Relaxed surfaces of LiB6 (Cmmm)

Miller indices refer to the conventional cell with roughly a = 4.8 Å, b = 9.1 Å, c = 4.8 Å. A slab's termination, or an adsorbate's site, needn't be the most stable one. Unless it was free, the lattice is the bulk crystal's, which may come from another functional.

A (001) slab (24 B and 4 Li atoms), relaxed in RPBE:
28
Lattice="4.8104 0 0 -2.4052 4.5823 0 0 0 23.6825" pbc="T T F"
Li 2.405 2.926 7.323
B 2.405 0.808 8.038
B 0 3.78 8.11
B 0.909 0.009 8.54
B 3.901 0.009 8.54
B 1.529 1.5 9.444
B 3.281 1.5 9.444
B -0.875 3.071 9.467
B 0.875 3.071 9.467
B -1.49 4.577 10.306
B 1.49 4.577 10.306
B 2.405 0.864 10.908
B 0 3.717 10.929
Li 0 1.509 11.837
Li 2.405 3.074 11.845
B 2.405 0.866 12.754
B 0 3.718 12.775
B 0.915 0.005 13.377
B 3.895 0.005 13.377
B 1.53 1.511 14.215
B 3.28 1.511 14.215
B -0.876 3.082 14.238
B 0.876 3.082 14.238
B -1.496 4.573 15.142
B 1.496 4.573 15.142
B 2.405 0.802 15.572
B 0 3.774 15.644
Li 0 1.657 16.36

A (001) slab with N added as an adsorbate (48 B, 8 Li and 1 N atoms, net moment 1 μB), relaxed in RPBE with the first 34 atoms held:
57
Lattice="2.4052 4.5823 0 -7.2156 4.5823 0 0 0 23.6825" pbc="T T F"
Li -2.405 2.926 6.073
Li -4.81 7.508 6.073
B -4.81 5.39 6.788
B 0 5.39 6.788
B -4.81 3.78 6.86
B 0 3.78 6.86
B -6.306 4.591 7.29
B -3.315 4.591 7.29
B -1.496 4.591 7.29
B 1.496 4.591 7.29
B -1.529 1.5 8.194
B -3.936 3.071 8.217
B -0.875 3.071 8.217
B 0.875 3.071 8.217
B -5.686 6.083 8.194
B -3.935 6.083 8.194
B -0.876 6.083 8.194
B -3.28 7.654 8.217
B -6.3 4.577 9.056
B -3.32 4.577 9.056
B -1.49 4.577 9.056
B 1.49 4.577 9.056
B -4.81 3.717 9.679
B 0 3.717 9.679
B -4.81 5.446 9.658
B 0 5.446 9.658
Li 0 1.509 10.587
Li -2.405 3.074 10.595
Li -2.405 6.091 10.587
Li -4.81 7.656 10.595
B -4.81 3.718 11.525
B 0 3.718 11.525
B -4.81 5.448 11.504
B 0 5.448 11.504
B -6.315 4.592 12.1
B -3.338 4.605 12.163
B -1.522 4.585 12.192
B 1.484 4.595 12.155
B -5.687 6.089 12.876
B -3.967 6.105 12.938
B -1.584 1.53 13.015
B -3.95 3.117 13.027
B -0.88 3.13 13.042
B 0.828 3.103 12.983
B -0.89 6.095 13.004
B -3.283 7.692 12.981
B -6.294 4.613 13.813
B -3.368 4.643 13.929
B -1.6 4.645 13.977
B 1.553 4.574 13.984
B -0.069 5.15 14.258
B -4.843 3.8 14.399
B -4.924 5.569 14.399
B 1.514 2.997 14.635
Li -3.113 6.443 15.404
N -5.226 6.622 15.502
Li 0.329 0.965 15.77

A (001) slab (48 B and 8 Li atoms), relaxed in RPBE with the first 34 atoms held:
56
Lattice="2.4052 4.5823 0 -7.2156 4.5823 0 0 0 23.6825" pbc="T T F"
Li -2.405 2.926 6.073
Li -4.81 7.508 6.073
B -4.81 5.39 6.788
B 0 5.39 6.788
B -4.81 3.78 6.86
B 0 3.78 6.86
B -6.306 4.591 7.29
B -3.315 4.591 7.29
B -1.496 4.591 7.29
B 1.496 4.591 7.29
B -1.529 1.5 8.194
B -3.936 3.071 8.217
B -0.875 3.071 8.217
B 0.875 3.071 8.217
B -5.686 6.083 8.194
B -3.935 6.083 8.194
B -0.876 6.083 8.194
B -3.28 7.654 8.217
B -6.3 4.577 9.056
B -3.32 4.577 9.056
B -1.49 4.577 9.056
B 1.49 4.577 9.056
B -4.81 3.717 9.679
B 0 3.717 9.679
B -4.81 5.446 9.658
B 0 5.446 9.658
Li 0 1.509 10.587
Li -2.405 3.074 10.595
Li -2.405 6.091 10.587
Li -4.81 7.656 10.595
B -4.81 3.718 11.525
B 0 3.718 11.525
B -4.81 5.448 11.504
B 0 5.448 11.504
B -6.317 4.597 12.132
B 1.495 4.624 12.149
B -3.332 4.555 12.188
B -1.509 4.564 12.195
B -5.714 6.058 12.879
B -3.966 6.086 12.931
B -1.56 1.503 13.013
B 0.852 3.138 12.979
B -3.969 3.088 13.138
B -0.86 3.11 13.077
B -0.858 6.046 13.059
B -3.305 7.752 13.065
B -6.281 4.629 13.904
B 1.584 4.455 14.016
B -3.366 4.64 13.964
B -1.605 4.576 13.965
B -5.025 7.228 13.967
B -0.02 4.85 14.291
B -4.842 5.596 14.427
B -4.835 3.815 14.626
Li -1.882 6.331 15.27
Li -4.25 8.004 15.894

A (010) slab (24 B and 4 Li atoms), relaxed in RPBE:
28
Lattice="4.8112 0 0 0 4.8104 0 0 0 21.6435" pbc="T T F"
Li 0 2.405 6.864
B 2.406 0.832 7.137
B 2.406 3.978 7.137
B 0.908 0 7.602
B 3.904 0 7.602
B 1.533 1.492 8.538
B 3.278 1.492 8.538
B 1.533 3.318 8.538
B 3.278 3.318 8.538
B 0.919 0 9.412
B 3.893 0 9.412
B 2.406 0.849 10.035
Li 0 2.405 10.019
B 2.406 3.961 10.035
Li 0 0 11.624
B 2.406 1.556 11.609
B 2.406 3.255 11.609
B 0.919 2.405 12.232
B 3.893 2.405 12.232
B 1.533 0.913 13.105
B 3.278 0.913 13.105
B 1.533 3.897 13.105
B 3.278 3.897 13.105
B 0.908 2.405 14.041
B 3.904 2.405 14.041
B 2.406 1.573 14.506
B 2.406 3.237 14.506
Li 0 0 14.78

A (010) slab with N added as an adsorbate (48 B, 8 Li and 1 N atoms), relaxed in RPBE with the first 28 atoms held:
57
Lattice="4.8112 4.8104 0 -4.8112 4.8104 0 0 0 21.6435" pbc="T T F"
Li 0 2.405 5.614
Li 0 7.216 5.614
B -2.406 3.978 5.887
B 2.406 3.978 5.887
B -2.406 5.642 5.887
B 2.406 5.642 5.887
B -3.904 4.81 6.352
B -0.908 4.81 6.352
B 0.908 4.81 6.352
B 3.904 4.81 6.352
B -3.278 3.318 7.288
B -1.533 3.318 7.288
B 1.533 3.318 7.288
B 3.278 3.318 7.288
B -3.278 6.303 7.288
B -1.533 6.303 7.288
B 1.533 6.303 7.288
B 3.278 6.303 7.288
B -3.893 4.81 8.162
B -0.919 4.81 8.162
B 0.919 4.81 8.162
B 3.893 4.81 8.162
Li 0 2.405 8.769
B -2.406 3.961 8.785
B 2.406 3.961 8.785
B -2.406 5.66 8.785
B 2.406 5.66 8.785
Li 0 7.216 8.769
B -2.405 3.24 10.354
B 2.406 3.282 10.368
Li 0.083 4.81 10.38
Li 4.727 4.81 10.38
B 2.406 6.339 10.368
B -2.405 6.381 10.354
B -0.917 2.395 10.993
B 0.917 2.416 10.994
B -0.917 7.226 10.993
B 0.917 7.205 10.994
B -3.285 3.898 11.781
B -1.525 3.898 11.781
B -3.285 5.723 11.781
B -1.525 5.723 11.781
B 1.537 3.876 11.933
B 3.275 3.876 11.933
B 1.537 5.745 11.933
B 3.275 5.745 11.933
B -0.891 2.446 12.799
B 0.892 2.365 12.8
B -0.891 7.175 12.799
B 0.892 7.256 12.8
B 2.406 3.068 13.264
B -2.404 3.591 13.347
B -2.404 6.029 13.347
B 2.406 6.553 13.264
Li -4.437 4.81 13.759
Li -0.369 4.81 13.752
N -2.403 4.81 14.205

A (010) slab (48 B and 8 Li atoms), relaxed in RPBE with the first 28 atoms held:
56
Lattice="4.8112 4.8104 0 -4.8112 4.8104 0 0 0 21.6435" pbc="T T F"
Li 0 2.405 5.614
Li 0 7.216 5.614
B -2.406 3.978 5.887
B 2.406 3.978 5.887
B -2.406 5.642 5.887
B 2.406 5.642 5.887
B -3.904 4.81 6.352
B -0.908 4.81 6.352
B 0.908 4.81 6.352
B 3.904 4.81 6.352
B -3.278 3.318 7.288
B -1.533 3.318 7.288
B 1.533 3.318 7.288
B 3.278 3.318 7.288
B -3.278 6.303 7.288
B -1.533 6.303 7.288
B 1.533 6.303 7.288
B 3.278 6.303 7.288
B -3.893 4.81 8.162
B -0.919 4.81 8.162
B 0.919 4.81 8.162
B 3.893 4.81 8.162
Li 0 2.405 8.769
B -2.406 3.961 8.785
B 2.406 3.961 8.785
B -2.406 5.66 8.785
B 2.406 5.66 8.785
Li 0 7.216 8.769
B -2.406 3.254 10.359
B 2.405 3.255 10.358
Li -4.809 4.81 10.377
Li -0.012 4.81 10.375
B -2.406 6.367 10.359
B 2.405 6.366 10.358
B -0.92 2.405 10.981
B 0.918 2.405 10.98
B -0.92 7.216 10.981
B 0.918 7.216 10.98
B -3.279 3.897 11.852
B -1.535 3.897 11.854
B 1.532 3.898 11.855
B 3.278 3.898 11.857
B -3.279 5.724 11.852
B -1.535 5.724 11.854
B 1.532 5.723 11.855
B 3.278 5.723 11.857
B -0.909 2.408 12.791
B 0.906 2.403 12.79
B -0.909 7.213 12.791
B 0.906 7.218 12.79
B -2.407 3.244 13.259
B 2.404 3.228 13.251
B -2.407 6.377 13.259
B 2.404 6.392 13.251
Li -4.768 4.81 13.532
Li -0.036 4.81 13.53
